Relaxed crystal structures

ZrOF2 (P4/mmm), relaxed in PBE:
{"group": "P4/mmm", "cell": {"a": 4.224, "c": 3.979}, "sites": [["Zr", "1a", 0, 0, 0], ["O", "1b", 0, 0, 0.5], ["F", "2f", 0, 0.5, 0]]}

ZrTaO3F3 (R3), relaxed in r2SCAN:
{"group": "R3", "cell": {"a": 5.658, "c": 13.971}, "sites": [["Ta", "3a", 0, 0, 0], ["Zr", "3a", 0, 0, 0.4734], ["O", "9b", 0.1284, 0.3266, 0.0642], ["F", "9b", 0.8672, 0.6796, 0.9005]]}

ZrSbO3F3 (R3), relaxed in r2SCAN:
{"group": "R3", "cell": {"a": 5.464, "c": 13.832}, "sites": [["Sb", "3a", 0, 0, 0], ["Zr", "3a", 0, 0, 0.4704], ["O", "9b", 0.0666, 0.3281, 0.0674], ["F", "9b", 0.9192, 0.6891, 0.9065]]}

ZrWO4F2 (P1), relaxed in r2SCAN:
{"group": "P1", "cell": {"a": 5.554, "b": 5.542, "c": 5.698, "alpha": 58.97, "beta": 58.97, "gamma": 62.12}, "sites": [["W", "1a", 0, 0, 0.045], ["Zr", "1a", 0.4991, 0.5009, 0.4941], ["O", "1a", 0.7497, 0.2091, 0.273], ["O", "1a", 0.2611, 0.779, 0.2177], ["O", "1a", 0.1963, 0.2716, 0.7334], ["O", "1a", 0.7987, 0.7337, 0.1998], ["F", "1a", 0.2647, 0.7774, 0.7273], ["F", "1a", 0.7186, 0.2406, 0.783]]}

ZrOF2 (Imma), relaxed in PBE:
{"group": "Imma", "cell": {"a": 3.996, "b": 6.732, "c": 8.022}, "sites": [["Zr", "4e", 0, 0.25, 0.0795], ["O", "4e", 0, 0.25, 0.3585], ["F", "8h", 0, 0.9343, 0.1336]]}

HfZrO2F4 (Imm2), relaxed in r2SCAN:
{"group": "Imm2", "cell": {"a": 3.978, "b": 6.657, "c": 7.832}, "sites": [["Zr", "2a", 0, 0, 0.08], ["Hf", "2b", 0, 0.5, 0.9223], ["O", "2a", 0, 0, 0.3633], ["O", "2b", 0, 0.5, 0.6422], ["F", "4d", 0, 0.316, 0.1368], ["F", "4d", 0, 0.1866, 0.8641]]}

HfZrO2F4 (C2), no spin, relaxed in r2SCAN:
{"group": "C2", "cell": {"a": 6.904, "b": 8.282, "c": 3.961, "beta": 114.11}, "sites": [["Hf", "2a", 0, 0, 0], ["Zr", "2b", 0, 0.3244, 0.5], ["O", "2a", 0, 0.2558, 0], ["O", "2b", 0, 0.0672, 0.5], ["F", "4c", 0.1647, 0.7983, 0.3082], ["F", "4c", 0.1686, 0.5276, 0.8115]]}

ZrOF2 (C2/m), relaxed in PBE:
{"group": "C2/m", "cell": {"a": 3.991, "b": 12.691, "c": 4.226, "beta": 85.15}, "sites": [["Zr", "4g", 0, 0.1425, 0], ["O", "4g", 0, 0.3109, 0], ["F", "4h", 0, 0.1564, 0.5], ["F", "4i", 0.2376, 0, 0.8121]]}

HfZrO2F4 (C2), relaxed in r2SCAN:
{"group": "C2", "cell": {"a": 3.953, "b": 12.557, "c": 4.168, "beta": 94.64}, "sites": [["Zr", "2a", 0, 0.143, 0], ["Hf", "2a", 0, 0.858, 0], ["O", "2a", 0, 0.3125, 0], ["O", "2a", 0, 0.6897, 0], ["F", "2b", 0, 0.1585, 0.5], ["F", "2b", 0, 0.8424, 0.5], ["F", "4c", 0.2348, -0.0005, 0.192]]}

ZrTaO3F3 (R3), no spin, relaxed in r2SCAN:
{"group": "R3", "cell": {"a": 5.656, "c": 13.971}, "sites": [["Zr", "3a", 0, 0, 0], ["Ta", "3a", 0, 0, 0.4734], ["O", "9b", 0.1342, 0.3401, 0.0758], ["F", "9b", 0.013, 0.5346, 0.2395]]}

TlCuZrS3 (Cmcm), no spin, relaxed in r2SCAN:
{"group": "Cmcm", "cell": {"a": 3.733, "b": 14.228, "c": 9.809}, "sites": [["Zr", "4a", 0, 0, 0], ["Cu", "4c", 0, 0.4625, 0.25], ["Tl", "4c", 0, 0.7433, 0.25], ["S", "4c", 0, 0.0606, 0.25], ["S", "8f", 0, 0.3787, 0.0519]]}

BiZrO3F3 (R3), no spin, relaxed in r2SCAN:
{"group": "R3", "cell": {"a": 5.488, "c": 14.228}, "sites": [["Bi", "3a", 0, 0, 0], ["Zr", "3a", 0, 0, 0.4704], ["O", "9b", 0.046, 0.3388, 0.0676], ["F", "9b", 0.9267, 0.6757, 0.9016]]}

ZrTeO4F2 (P1), relaxed in r2SCAN:
{"group": "P1", "cell": {"a": 5.516, "b": 5.49, "c": 5.595, "alpha": 57.12, "beta": 57.29, "gamma": 59.44}, "sites": [["Te", "1a", 0, 0, 0], ["Zr", "1a", 0.4997, 0.4986, 0.4419], ["O", "1a", 0.7504, 0.145, 0.3164], ["O", "1a", 0.3363, 0.7673, 0.1114], ["O", "1a", 0.1369, 0.3346, 0.7304], ["O", "1a", 0.841, 0.6859, 0.1999], ["F", "1a", 0.2286, 0.8577, 0.648], ["F", "1a", 0.6724, 0.2415, 0.8207]]}
